Relaxed structures: In0.5Ga0.5As/Al0.5Ga0.5As on In0.25Al0.75As(001)

Each layer is strained to the substrate's lattice, and an alloy is one quasirandom cell.

Bulk Al0.5Ga0.5As, strained in its (001) plane (Al0.5Ga0.5As), relaxed in r2SCAN+rVV10:
{"group": "C2", "cell": {"a": 11.542, "b": 11.542, "c": 11.103, "beta": 90.0}, "sites": [["Al", "4c", 0.125, 0.8749, 0.1253], ["Al", "4c", 0.125, 0.125, 0.375], ["Al", "4c", 0.1251, 0.3751, 0.1248], ["Al", "4c", 0.1251, 0.125, 0.8749], ["As", "2a", 0, 0.2499, 0], ["As", "2a", 0, 0.7501, 0], ["As", "2b", 0, 0.25, 0.5], ["As", "2b", 0, 0.75, 0.5], ["As", "4c", 0, 0, 0.7501], ["As", "4c", 0, 0.5, 0.2498], ["As", "4c", 0.2499, 0, 0], ["As", "4c", 0.25, 0.25, 0.2499], ["As", "4c", 0.25, 0.5, 0.5001], ["As", "4c", 0.25, 0.25, 0.7502], ["Ga", "4c", 0.1248, 0.625, 0.8749], ["Ga", "4c", 0.1249, 0.625, 0.3751], ["Ga", "4c", 0.125, 0.3751, 0.6248], ["Ga", "4c", 0.1251, 0.8749, 0.625]]}

A superlattice of the two layers (12 Al, 48 As, 24 Ga and 12 In atoms), relaxed in r2SCAN:
96
Lattice="8.1614 0 0 0 8.1614 0 0 0 34.5438" pbc="T T T"
Ga 4.096 4.097 0.695
Ga 8.139 4.102 0.691
Ga 4.102 8.143 0.711
In 8.139 8.152 0.76
As 2.038 4.087 2.038
As 6.115 4.158 2.12
As 2.161 0.005 2.17
As 5.998 8.075 2.252
In 2.089 2.09 3.709
In 6.08 2.078 3.712
In 2.078 6.082 3.706
Ga 6.077 6.074 3.664
As 8.042 6.117 5.11
As 0.005 2.034 5.246
As 4.196 6.011 5.238
As 4.084 2.149 5.376
Ga 4.124 4.122 6.795
In 8.123 4.119 6.78
In 4.119 8.121 6.79
In 8.115 8.113 6.787
As 2.145 4.188 8.222
As 6.019 4.084 8.341
As 2.037 8.051 8.341
As 6.116 0.004 8.46
In 2.077 2.076 9.767
Ga 6.08 2.081 9.787
Ga 2.082 6.08 9.76
Ga 6.088 6.088 9.773
As 0.003 6.011 11.09
As 8.057 2.155 11.204
As 4.086 6.114 11.215
As 4.184 2.04 11.328
Ga 8.12 4.124 12.638
In 8.126 8.126 12.618
Ga 4.113 4.115 12.663
Ga 4.123 8.12 12.664
As 2.03 4.086 13.97
As 2.13 0.001 14.052
As 6.122 4.195 14.101
As 6.04 8.046 14.182
In 2.057 2.067 15.614
In 6.109 2.061 15.615
In 2.052 6.099 15.617
Ga 6.103 6.098 15.659
As 8.076 6.12 17.128
As 0.001 2.039 17.208
As 4.084 2.056 17.236
As 4.159 6.099 17.159
Ga 8.145 4.098 18.547
Al 8.146 8.142 18.542
Ga 4.097 4.097 18.588
Ga 4.097 8.142 18.553
As 2.031 4.098 19.943
As 2.036 8.14 19.926
As 6.13 4.081 19.974
As 6.125 8.159 19.958
Al 2.038 2.036 21.306
Al 6.123 2.036 21.347
Al 2.038 6.122 21.337
Ga 6.123 6.122 21.349
As 0.01 2.037 22.718
As 4.072 2.038 22.712
As 0.005 6.124 22.733
As 4.077 6.123 22.727
Al 0.003 0.002 24.111
Al 4.079 0.002 24.112
Al 0.004 4.079 24.105
Ga 4.08 4.08 24.111
As 2.039 0.002 25.494
As 6.123 0.002 25.488
As 2.039 4.079 25.499
As 6.124 4.079 25.493
Al 2.039 2.039 26.883
Ga 6.122 2.039 26.886
Ga 2.039 6.122 26.884
Ga 6.122 6.122 26.884
As 0.002 2.038 28.274
As 4.079 2.034 28.261
As 0.002 6.124 28.28
As 4.079 6.128 28.267
Ga 4.08 4.079 29.634
Al 0.003 0.004 29.67
Ga 4.081 0.003 29.666
Ga 0.002 4.079 29.661
As 2.06 4.073 31.043
As 6.104 4.077 31.027
As 2.04 0.01 31.07
As 6.122 0.004 31.054
Al 6.106 2.053 32.432
Al 2.055 6.11 32.421
Ga 6.105 6.108 32.417
Al 2.058 2.054 32.462
As 8.144 2.124 33.791
As 8.159 6.048 33.761
As 4.082 6.123 33.829
As 4.101 2.037 33.862
